Relaxed structures from a DFT study of gaseous AsH2(CF3); name: (trifluoromethyl)arsine

They can include metastable forms and fragments. An ion may have rearranged or come apart. Learned potentials proposed many of the starting structures.

The neutral form of AsH2(CF3) (1 As, 1 C, 3 F and 2 H atoms, singlet), relaxed in ωB97X-D3(BJ):
7
pbc="F F F"
As 0.955 0.231 -0.952
H 1.149 -1.269 -0.891
H -0.208 0.12 -1.916
F -1.221 -0.718 0.594
C -0.258 0.218 0.637
F 0.452 0.006 1.762
F -0.87 1.412 0.766

The cation of AsH2(CF3) (1 As, 1 C, 3 F and 2 H atoms, charge +1, doublet), relaxed in ωB97X-D3(BJ):
7
pbc="F F F"
As 0.843 0.259 -0.818
H 1.643 -0.998 -0.979
H 0.094 0.545 -2.085
F -1.236 -0.93 0.444
C -0.45 0.086 0.75
F 0.24 -0.161 1.836
F -1.134 1.2 0.851

The anion of AsH2(CF3) (1 As, 1 C, 3 F and 2 H atoms, charge -1, doublet), relaxed in ωB97X-D3(BJ):
7
pbc="F F F"
As 1.044 0.32 -1.473
H 1.846 0.907 -0.321
H 1.385 -1.109 -1.079
F -1.766 -0.86 0.067
C -0.747 0.015 0.416
F -0.338 -0.456 1.66
F -1.425 1.184 0.729
